Relaxed crystal structures

Cu2B3S2 (I4/m), relaxed in PBE:
{"group": "I4/m", "cell": {"a": 10.507, "c": 4.057}, "sites": [["B", "4e", 0, 0, 0.3058], ["B", "8h", 0.1138, 0.0211, 0], ["S", "8h", 0.2847, 0.0547, 0], ["Cu", "8h", 0.3861, 0.8647, 0]]}

Cu2B2CS2 (I4/m), no spin, relaxed in PBE:
{"group": "I4/m", "cell": {"a": 10.7, "c": 3.758}, "sites": [["C", "4e", 0, 0, 0.2998], ["B", "8h", 0.1125, 0.0186, 0], ["S", "8h", 0.2801, 0.0486, 0], ["Cu", "8h", 0.3782, 0.8635, 0]]}

Cu2FeS6 (Pnnm), relaxed in PBE:
{"group": "Pnnm", "cell": {"a": 4.645, "b": 5.575, "c": 10.958}, "sites": [["Fe", "2a", 0, 0, 0], ["Cu", "4e", 0, 0, 0.3392], ["S", "4g", 0.1686, 0.375, 0], ["S", "8h", 0.1899, 0.3977, 0.3456]]}
